Relaxed structures: Fd-3m ZnCr2O4(111) on P63/m Ba4Ta2O9(0001)

2 cells of ZnCr2O4(111) on 2 of Ba4Ta2O9(0001), with [10-1] along [11-20]; the film is strained by +3.7% and +2.9% in the plane and −2.0% along its normal. The learned potential PET-MAD placed the film on the substrate, for up to three pairs of terminations. DFT then relaxed up to 6 Å on each side of the interface, with the rest of the substrate held and the rest of the film rigid, and the same atoms of each slab alone.

The interface (24 Ba, 32 Cr, 118 O, 12 Ta and 16 Zn atoms), relaxed in r2SCAN+rVV10:
202
Lattice="6.0695 0 0 0 10.5126 0 0 0 57.6" pbc="T T F"
Ba 0.036 10.47 6.66
O 2.014 10.033 7.976
O 5.711 1.758 8.145
O 4.799 9.132 8.138
O 1.551 4.026 8.196
O 4.758 4.54 8.227
O 2.607 7.179 8.171
Ba 0.042 6.808 8.491
Ba 3.032 1.915 8.618
Ta 6.051 3.471 9.001
Ta 3.088 8.76 8.979
Ba 3.043 5.264 10.318
O 1.602 8.309 10.444
O 1.175 2.469 10.509
O 4.607 2.931 10.521
O 0.258 5 10.481
O 4.215 7.766 10.475
O 3.35 10.291 10.479
Ba 6.066 0.001 10.575
Ta 0 3.504 11.971
Ta 3.035 8.761 11.971
Ba 3.035 1.752 12.419
Ba 0 7.008 12.419
O 5.654 1.862 12.816
O 1.63 3.966 12.816
O 4.855 4.685 12.816
O 2.619 7.118 12.816
O 4.665 9.222 12.816
O 1.82 9.941 12.816
Ba 0 0 14.59
Ba 3.035 5.256 14.59
O 4.249 0.571 16.364
O 1.405 1.291 16.364
O 3.45 3.394 16.364
O 1.214 5.827 16.364
O 4.439 6.547 16.364
O 0.415 8.651 16.364
Ba 0 3.504 16.76
Ba 3.035 8.761 16.76
Ta 3.035 1.752 17.208
Ta 0 7.008 17.208
Ba 0 0 18.694
O 2.745 0.235 18.694
O 4.494 2.26 18.694
O 1.866 2.762 18.694
Ba 3.035 5.256 18.694
O 5.779 5.491 18.694
O 1.459 7.516 18.694
O 4.9 8.018 18.694
Ta 3.035 1.752 20.18
Ta 0 7.008 20.18
Ba 0 3.504 20.628
Ba 3.035 8.761 20.628
O 4.249 0.571 21.024
O 1.405 1.291 21.024
O 3.45 3.394 21.024
O 1.214 5.827 21.024
O 4.439 6.547 21.024
O 0.415 8.651 21.024
Ba 0 0 22.798
Ba 3.035 5.256 22.798
O 5.654 1.862 24.572
O 1.63 3.966 24.572
O 4.855 4.685 24.572
O 2.619 7.118 24.572
O 4.665 9.222 24.572
O 1.82 9.941 24.572
Ba 3.035 1.752 24.969
Ba 0 7.008 24.969
Ta 0.017 3.499 25.403
Ta 3.026 8.775 25.41
Ba 2.987 5.373 26.745
O 0.348 5.025 26.783
O 4.509 3.055 26.921
O 4.206 7.841 26.923
O 1.579 8.249 26.853
O 0.999 2.54 26.989
O 3.268 10.259 26.992
Ba 6.055 10.413 27.088
Ta 5.803 3.818 28.308
Ta 2.995 8.562 28.366
Ba 2.843 1.652 28.745
O 4.867 5.399 28.736
O 2.573 6.88 29.048
O 1.585 9.465 29.366
O 1.241 3.91 29.502
O 4.381 9.098 29.595
O 0.426 1.195 29.695
O 4.638 3.057 29.679
Ba 0.164 7.199 29.786
Ba 3.26 4.98 30.602
Cr 0.999 0.029 30.888
Zn 0.041 2.81 30.99
Zn 4.107 8.912 31.549
O 2.507 9.813 32.145
O 1.147 1.596 32.199
O 5.555 4.429 32.218
O 4.229 7.019 32.234
O 5.859 9.706 32.198
O 1.269 7.039 32.313
O 4.311 1.851 32.37
Cr 5.759 6.162 33.226
Cr 2.717 0.949 33.255
Cr 5.761 0.88 33.322
Cr 1.19 8.819 33.277
Cr 4.45 3.48 33.435
Cr 2.773 6.395 33.415
O 1.211 0.027 34.306
O 4.224 5.316 34.283
O 4.212 0.212 34.417
O 2.901 2.595 34.414
O 1.242 5.484 34.385
O 5.917 7.821 34.408
O 5.701 2.536 34.49
O 2.582 7.942 34.451
Zn 1.291 3.581 34.978
Zn 4.314 8.841 34.983
Cr 4.252 1.785 35.642
Cr 1.204 7.062 35.633
Zn 1.236 0.056 36.26
Zn 4.263 5.311 36.272
O 4.28 3.378 36.84
O 1.245 8.634 36.84
O 2.874 1.039 36.876
O 5.646 1.036 36.854
O 1.24 3.58 36.939
O 2.611 6.292 36.854
O 5.909 6.296 36.876
O 4.274 8.836 36.939
Cr 4.273 0.074 37.97
Cr 2.755 2.702 37.973
Cr 5.791 2.701 37.973
Cr 1.238 5.33 37.97
Cr 2.757 7.957 37.973
Cr 5.79 7.958 37.973
O 4.272 1.823 39.006
O 1.237 7.08 39.006
O 1.231 2.026 39.104
O 2.636 4.364 39.069
O 5.934 4.369 39.091
O 4.266 7.282 39.104
O 2.899 9.625 39.091
O 5.671 9.62 39.069
Zn 1.251 0.089 39.68
Zn 4.285 5.345 39.68
Cr 1.262 3.593 40.322
Cr 4.297 8.849 40.322
Zn 4.308 1.838 40.964
Zn 1.274 7.094 40.964
O 1.294 5.158 41.54
O 4.329 10.414 41.54
O 1.288 0.104 41.639
O 2.66 2.816 41.553
O 5.958 2.819 41.575
O 4.323 5.36 41.639
O 2.923 8.076 41.575
O 5.695 8.072 41.553
Cr 1.287 1.854 42.669
Cr 2.805 4.481 42.672
Cr 5.839 4.482 42.672
Cr 4.321 7.111 42.669
Cr 2.804 9.738 42.672
Cr 5.84 9.738 42.672
O 1.286 3.603 43.705
O 4.32 8.86 43.705
O 2.685 0.888 43.769
O 5.982 0.892 43.79
O 4.314 3.806 43.804
O 2.948 6.149 43.79
O 5.72 6.144 43.769
O 1.279 9.062 43.804
Zn 4.319 1.892 44.381
Zn 1.306 7.122 44.446
Cr 1.292 0.114 44.988
Cr 4.37 5.378 45.066
Zn 1.228 3.612 45.636
Zn 4.216 8.796 45.688
O 5.893 9.817 46.111
O 2.931 4.477 46.241
O 2.574 9.784 46.25
O 1.282 1.694 46.253
O 5.677 4.544 46.257
O 4.291 6.923 46.35
O 4.271 1.915 46.355
O 1.373 7.152 46.494
Cr 5.775 0.946 47.227
Cr 1.054 8.906 47.284
Cr 2.716 0.877 47.406
Cr 4.359 3.627 47.396
Cr 2.733 6.014 47.376
Cr 5.76 6.304 47.727
O 1.155 0.045 48.307
O 4.282 0.185 48.299
O 4.246 5.33 48.398
O 1.254 5.41 48.43
O 5.669 2.619 48.53
O 5.995 8.077 48.535
O 2.961 2.506 48.656
Zn 1.298 3.552 48.751
Cr 4.41 1.567 49.575
Zn 5.568 9.633 49.625
O 5.122 0.52 50.893

The strained slab of Fd-3m ZnCr2O4(111) alone (32 Cr, 64 O and 16 Zn atoms), relaxed in r2SCAN+rVV10:
112
Lattice="6.0695 0 0 0 10.5126 0 0 0 34.56" pbc="T T F"
O 0.23 1.519 6.858
Cr 0.948 0.361 7.946
Zn 5.86 2.905 8.04
Zn 4.131 8.886 8.91
O 2.491 9.87 9.012
O 5.478 4.409 9.091
O 5.843 9.812 9.093
O 4.175 7.043 9.184
O 1.201 7.113 9.238
O 1.178 1.701 9.256
O 4.317 1.867 9.299
Cr 5.716 6.187 10.075
Cr 2.719 0.971 10.217
Cr 2.693 6.373 10.207
Cr 1.164 8.825 10.172
Cr 5.746 0.935 10.312
Cr 4.363 3.527 10.34
O 1.208 0.043 11.242
O 4.172 5.324 11.168
O 4.205 0.197 11.342
O 1.179 5.487 11.262
O 5.881 7.841 11.297
O 2.548 7.909 11.333
O 2.867 2.601 11.36
O 5.635 2.591 11.422
Zn 1.245 3.615 11.889
Zn 4.261 8.799 11.923
Cr 1.169 7.051 12.524
Cr 4.217 1.795 12.574
Zn 4.225 5.318 13.146
Zn 1.202 0.046 13.193
O 2.838 1.036 13.789
O 5.61 1.032 13.767
O 4.244 3.374 13.754
O 2.575 6.289 13.767
O 5.872 6.292 13.789
O 1.209 8.631 13.754
O 1.203 3.576 13.853
O 4.238 8.832 13.853
Cr 4.236 0.07 14.883
Cr 2.719 2.698 14.886
Cr 5.755 2.698 14.886
Cr 1.202 5.327 14.883
Cr 2.72 7.954 14.886
Cr 5.753 7.954 14.886
O 4.235 1.82 15.919
O 1.2 7.076 15.919
O 1.194 2.022 16.018
O 2.6 4.361 15.983
O 5.897 4.365 16.004
O 4.229 7.279 16.018
O 2.863 9.621 16.004
O 5.635 9.617 15.983
Zn 1.214 0.085 16.594
Zn 4.249 5.342 16.594
Cr 1.226 3.59 17.235
Cr 4.261 8.846 17.235
Zn 4.272 1.834 17.877
Zn 1.237 7.091 17.877
O 2.623 2.813 18.467
O 5.921 2.816 18.489
O 1.257 5.154 18.453
O 2.886 8.072 18.489
O 5.658 8.069 18.467
O 4.292 10.411 18.453
O 1.252 0.1 18.552
O 4.286 5.356 18.552
Cr 1.25 1.851 19.583
Cr 2.769 4.478 19.586
Cr 5.802 4.478 19.586
Cr 4.285 7.107 19.583
Cr 2.767 9.734 19.586
Cr 5.803 9.734 19.586
O 1.249 3.6 20.619
O 4.284 8.856 20.619
O 2.648 0.884 20.682
O 5.946 0.889 20.703
O 4.277 3.803 20.717
O 2.911 6.145 20.703
O 5.683 6.141 20.682
O 1.243 9.059 20.717
Zn 4.282 1.889 21.294
Zn 1.27 7.119 21.359
Cr 1.256 0.11 21.902
Cr 4.334 5.374 21.979
Zn 1.191 3.609 22.549
Zn 4.18 8.792 22.601
O 5.856 9.814 23.024
O 1.245 1.69 23.167
O 2.894 4.473 23.154
O 5.64 4.54 23.17
O 2.538 9.781 23.163
O 4.234 1.912 23.269
O 4.254 6.92 23.263
O 1.336 7.148 23.407
Cr 5.739 0.942 24.141
Cr 1.017 8.903 24.197
Cr 2.679 0.873 24.32
Cr 4.322 3.623 24.31
Cr 2.696 6.01 24.29
Cr 5.723 6.301 24.64
O 1.119 0.042 25.22
O 4.246 0.181 25.212
O 4.21 5.326 25.311
O 1.218 5.407 25.343
O 5.633 2.616 25.444
O 5.958 8.073 25.448
O 2.924 2.502 25.569
Zn 1.262 3.549 25.665
Cr 4.373 1.563 26.488
Zn 5.532 9.63 26.538
O 5.085 0.516 27.806

The interface (24 Ba, 32 Cr, 118 O, 12 Ta and 16 Zn atoms), relaxed in r2SCAN+rVV10:
202
Lattice="6.0695 0 0 0 10.5126 0 0 0 57.6" pbc="T T F"
Ba 0.036 10.47 6.526
O 2.014 10.033 7.842
O 5.711 1.758 8.011
O 2.607 7.179 8.037
O 4.799 9.132 8.004
O 1.551 4.026 8.061
O 4.758 4.54 8.092
Ba 0.042 6.808 8.357
Ba 3.032 1.915 8.484
Ta 3.088 8.76 8.845
Ta 6.051 3.471 8.867
Ba 3.043 5.264 10.184
O 0.258 5 10.346
O 4.215 7.766 10.34
O 1.602 8.309 10.31
O 3.35 10.291 10.344
Ba 6.066 0.001 10.441
O 1.175 2.469 10.375
O 4.607 2.931 10.387
Ta 0 3.504 11.837
Ta 3.035 8.761 11.837
Ba 3.035 1.752 12.285
Ba 0 7.008 12.285
O 5.654 1.862 12.681
O 1.63 3.966 12.681
O 4.855 4.685 12.681
O 2.619 7.118 12.681
O 4.665 9.222 12.681
O 1.82 9.941 12.681
Ba 0 0 14.455
Ba 3.035 5.256 14.455
O 4.249 0.571 16.23
O 1.405 1.291 16.23
O 3.45 3.394 16.23
O 1.214 5.827 16.23
O 4.439 6.547 16.23
O 0.415 8.651 16.23
Ba 0 3.504 16.626
Ba 3.035 8.761 16.626
Ta 3.035 1.752 17.074
Ta 0 7.008 17.074
Ba 0 0 18.56
O 2.745 0.235 18.56
O 4.494 2.26 18.56
O 1.866 2.762 18.56
Ba 3.035 5.256 18.56
O 5.779 5.491 18.56
O 1.459 7.516 18.56
O 4.9 8.018 18.56
Ta 3.035 1.752 20.046
Ta 0 7.008 20.046
Ba 0 3.504 20.493
Ba 3.035 8.761 20.493
O 4.249 0.571 20.89
O 1.405 1.291 20.89
O 3.45 3.394 20.89
O 1.214 5.827 20.89
O 4.439 6.547 20.89
O 0.415 8.651 20.89
Ba 0 0 22.664
Ba 3.035 5.256 22.664
O 5.654 1.862 24.438
O 1.63 3.966 24.438
O 4.855 4.685 24.438
O 2.619 7.118 24.438
O 4.665 9.222 24.438
O 1.82 9.941 24.438
Ba 3.035 1.752 24.835
Ba 0 7.008 24.835
Ta 6.053 3.505 25.3
Ta 3.019 8.766 25.253
O 4.672 2.917 26.69
Ba 3.058 5.07 26.706
O 1.466 8.273 26.691
O 0.343 4.964 26.784
O 4.178 7.831 26.812
O 3.185 10.219 26.841
Ba 5.981 0.06 26.856
O 1.205 2.517 26.856
Ta 2.88 8.719 28.173
Ta 0.002 3.275 28.304
Ba 6.034 6.855 28.475
O 2.596 6.95 28.797
O 4.692 4.447 28.896
O 5.573 1.655 29.005
O 1.335 9.459 29.222
O 4.081 9.479 29.424
O 1.37 3.745 29.638
Ba 3.085 1.504 29.73
Ba 3.485 5.593 30.646
O 5.477 7.632 30.898
Cr 0.743 8.943 30.915
Zn 4.127 8.999 31.365
Zn 0.984 3.413 31.63
O 2.395 9.484 32.048
O 1.179 1.568 32.215
O 4.153 1.651 32.293
O 5.515 4.42 32.275
O 5.79 9.592 32.373
O 1.333 6.788 32.51
O 2.6 4.236 32.55
Cr 5.747 0.811 33.25
Cr 2.638 0.787 33.263
Cr 4.172 3.364 33.329
Cr 5.883 5.923 33.394
Cr 1.188 8.599 33.433
Cr 2.586 5.838 33.638
O 1.179 10.394 34.331
O 4.201 0.062 34.414
O 5.565 2.414 34.446
O 4.26 5.181 34.367
O 2.827 2.361 34.47
O 2.575 7.666 34.534
O 5.869 7.662 34.481
O 1.098 5.259 34.644
Zn 4.228 8.701 35.036
Zn 1.163 3.236 35.054
Cr 4.2 1.616 35.67
Cr 1.143 6.924 35.752
Zn 1.16 10.433 36.299
Zn 4.209 5.147 36.356
O 2.81 0.885 36.924
O 5.582 0.889 36.945
O 4.176 3.227 36.91
O 2.547 6.145 36.945
O 5.844 6.141 36.924
O 1.141 8.483 36.91
O 1.147 3.429 37.009
O 4.182 8.685 37.009
Cr 2.665 2.55 38.042
Cr 5.701 2.551 38.043
Cr 1.148 5.18 38.04
Cr 2.666 7.807 38.043
Cr 5.699 7.807 38.042
Cr 4.183 10.436 38.04
O 4.184 1.673 39.075
O 5.819 4.213 39.139
O 1.15 6.929 39.075
O 2.785 9.47 39.139
O 1.156 1.875 39.174
O 2.522 4.218 39.16
O 4.19 7.132 39.174
O 5.557 9.474 39.16
Zn 4.171 5.194 39.75
Zn 1.136 10.451 39.75
Cr 1.124 3.443 40.392
Cr 4.159 8.699 40.392
Zn 4.148 1.687 41.033
Zn 1.113 6.943 41.033
O 2.498 2.669 41.645
O 5.796 2.665 41.623
O 1.093 5.007 41.61
O 2.761 7.922 41.623
O 5.533 7.925 41.645
O 4.127 10.264 41.61
O 4.133 5.209 41.708
O 1.098 10.465 41.708
Cr 1.1 1.704 42.739
Cr 2.617 4.331 42.742
Cr 5.651 4.33 42.742
Cr 4.135 6.96 42.739
Cr 2.616 9.587 42.742
Cr 5.652 9.587 42.742
O 5.771 0.737 43.838
O 1.101 3.453 43.775
O 2.736 5.994 43.838
O 4.136 8.709 43.775
O 2.474 0.742 43.86
O 4.142 3.655 43.873
O 5.508 5.998 43.86
O 1.107 8.912 43.873
Zn 4.142 1.722 44.478
Zn 1.09 6.969 44.495
Cr 4.112 5.228 45.063
Cr 1.086 10.475 45.118
Zn 1.025 3.506 45.749
Zn 4.146 8.862 45.701
O 4.1 6.892 46.171
O 1.087 1.596 46.328
O 2.679 4.51 46.28
O 2.481 9.743 46.317
O 5.46 4.454 46.399
O 5.821 9.713 46.368
O 4.245 1.799 46.471
O 1.041 6.809 46.506
Cr 2.64 0.876 47.372
Cr 3.958 3.62 47.422
Cr 2.683 6.285 47.36
Cr 5.472 6.256 47.398
Cr 5.686 0.872 47.513
Cr 1.056 8.79 47.688
O 4.048 5.33 48.352
O 1.143 0.061 48.476
O 4.118 0.104 48.546
O 2.833 2.516 48.48
O 2.475 7.805 48.462
O 5.697 7.795 48.485
Zn 4.083 8.718 48.76
O 5.628 2.181 49.143
Cr 3.973 1.642 49.777
Zn 1.232 1.666 49.91
O 2.71 1.424 50.999

The strained slab of Fd-3m ZnCr2O4(111) alone (32 Cr, 64 O and 16 Zn atoms), relaxed in r2SCAN+rVV10:
112
Lattice="6.0695 0 0 0 10.5126 0 0 0 34.56" pbc="T T F"
O 3.014 10.442 6.865
Cr 1.667 10.409 7.976
Zn 4.395 10.157 8.094
Zn 1.299 3.34 8.951
O 6.037 9.699 8.954
O 1.303 1.422 9.131
O 2.888 4.283 9.222
O 4.313 1.488 9.287
O 5.766 4.264 9.252
O 1.264 6.792 9.317
O 2.707 9.528 9.285
Cr 4.316 3.34 10.178
Cr 1.252 8.548 10.221
Cr 2.809 0.703 10.336
Cr 5.847 0.714 10.271
Cr 2.666 5.855 10.267
Cr 5.956 5.851 10.288
O 4.306 5.13 11.197
O 2.606 7.616 11.347
O 5.919 7.625 11.322
O 1.256 10.326 11.282
O 4.334 0.004 11.409
O 2.921 2.403 11.359
O 5.678 2.37 11.374
O 1.285 5.242 11.462
Zn 4.27 8.584 11.919
Zn 1.258 3.261 11.979
Cr 4.282 1.617 12.591
Cr 1.229 6.895 12.597
Zn 4.259 5.136 13.184
Zn 1.219 10.387 13.231
O 2.876 0.863 13.81
O 5.648 0.866 13.832
O 4.242 3.205 13.797
O 2.613 6.123 13.832
O 5.911 6.119 13.81
O 1.208 8.461 13.797
O 1.214 3.407 13.895
O 4.248 8.663 13.895
Cr 2.731 2.528 14.929
Cr 5.767 2.529 14.929
Cr 1.215 5.158 14.926
Cr 2.732 7.785 14.929
Cr 5.766 7.785 14.929
Cr 4.25 10.414 14.926
O 4.251 1.65 15.962
O 2.588 4.196 16.047
O 5.886 4.191 16.025
O 1.216 6.907 15.962
O 2.851 9.447 16.025
O 5.623 9.452 16.047
O 1.222 1.853 16.06
O 4.257 7.109 16.06
Zn 4.237 5.172 16.636
Zn 1.202 10.428 16.636
Cr 1.191 3.42 17.278
Cr 4.225 8.677 17.278
Zn 4.214 1.665 17.92
Zn 1.179 6.921 17.92
O 2.565 2.647 18.531
O 5.862 2.643 18.509
O 1.159 4.985 18.496
O 2.828 7.899 18.509
O 5.6 7.903 18.531
O 4.194 10.241 18.496
O 4.2 5.187 18.595
O 1.165 10.443 18.595
Cr 1.166 1.681 19.626
Cr 2.684 4.309 19.628
Cr 5.717 4.308 19.628
Cr 4.201 6.938 19.626
Cr 2.683 9.565 19.628
Cr 5.719 9.565 19.628
O 2.54 0.72 20.746
O 5.838 0.715 20.725
O 1.168 3.43 20.661
O 2.803 5.971 20.725
O 5.575 5.976 20.746
O 4.202 8.687 20.661
O 4.208 3.633 20.76
O 1.174 8.889 20.76
Zn 4.209 1.699 21.364
Zn 1.156 6.947 21.381
Cr 4.179 5.206 21.95
Cr 1.152 10.453 22.004
Zn 1.091 3.483 22.635
Zn 4.213 8.84 22.588
O 4.167 6.869 23.058
O 1.154 1.573 23.215
O 2.746 4.487 23.167
O 2.547 9.721 23.203
O 5.526 4.432 23.285
O 5.888 9.691 23.255
O 4.311 1.777 23.357
O 1.107 6.787 23.392
Cr 2.75 6.263 24.246
Cr 2.706 0.854 24.258
Cr 4.025 3.598 24.308
Cr 5.538 6.234 24.284
Cr 5.752 0.85 24.4
Cr 1.123 8.768 24.575
O 4.114 5.308 25.238
O 2.541 7.783 25.349
O 1.21 0.039 25.363
O 4.185 0.082 25.433
O 2.9 2.494 25.366
O 5.764 7.772 25.371
Zn 4.15 8.696 25.646
O 5.695 2.159 26.03
Cr 4.039 1.62 26.664
Zn 1.298 1.644 26.796
O 2.776 1.401 27.886
